Relaxed surfaces of AlZnAsSe (R3m)

Miller indices refer to the conventional cell with roughly a = 4.0 Å, c = 19.5 Å. A slab's termination, or an adsorbate's site, needn't be the most stable one. Unless it was free, the lattice is the bulk crystal's, which may come from another functional.

A (11-20) slab (4 Al, 4 As, 4 Se and 4 Zn atoms), relaxed in RPBE:
16
Lattice="7.0868 0 0 -2.3644 6.6841 0 0 0 20.0801" pbc="T T F"
As 4.823 4.172 6.704
Se 2.266 0.855 6.822
Zn 2.68 3.26 7.447
Al -2.141 6.461 7.528
Zn 3.499 0.083 8.874
Al 5.776 3.452 8.876
As 5.83 0.942 9.084
Se 1.054 4.234 9.069
Se 2.236 0.892 11.011
As 4.647 4.284 10.996
Al 6.958 0.11 11.204
Zn 2.317 3.425 11.206
Al -0.959 3.119 12.552
Zn 1.497 6.602 12.633
Se 1.084 4.197 13.258
As 6.006 0.83 13.376

A (11-20) slab with CO added as an adsorbate (4 Al, 4 As, 1 C, 1 O, 4 Se and 4 Zn atoms), relaxed in RPBE with the first 8 atoms held:
18
Lattice="7.0868 0 0 -2.3644 6.6841 0 0 0 20.0801" pbc="T T F"
As 4.823 4.172 5.454
Se 2.266 0.855 5.572
Zn 2.68 3.26 6.197
Al -2.141 6.461 6.278
Zn 3.499 0.083 7.624
Al 5.776 3.452 7.626
As 5.83 0.942 7.834
Se 1.054 4.234 7.819
As 4.656 4.277 9.74
Se 2.233 0.89 9.766
Al 6.952 0.102 9.943
Zn 2.32 3.429 9.937
Zn 1.491 6.597 11.385
Al -1.05 3.201 11.472
Se 1.116 4.195 12.007
As 6.004 0.814 12.117
C 5.139 3.814 13.307
O 4.702 3.981 14.347

A (11-20) slab with CO added as an adsorbate (4 Al, 4 As, 1 C, 1 O, 4 Se and 4 Zn atoms), relaxed in RPBE with the first 8 atoms held:
18
Lattice="7.0868 0 0 -2.3644 6.6841 0 0 0 20.0801" pbc="T T F"
As 4.823 4.172 5.454
Se 2.266 0.855 5.572
Zn 2.68 3.26 6.197
Al -2.141 6.461 6.278
Zn 3.499 0.083 7.624
Al 5.776 3.452 7.626
As 5.83 0.942 7.834
Se 1.054 4.234 7.819
As 4.648 4.276 9.748
Se 2.239 0.882 9.755
Al 6.956 0.103 9.943
Zn 2.315 3.42 9.935
Al -0.948 3.111 11.296
Zn 1.374 6.68 11.557
Se 1.095 4.183 11.996
As 6.007 0.826 12.114
C 2.676 0.674 13.538
O 2.547 0.967 14.63
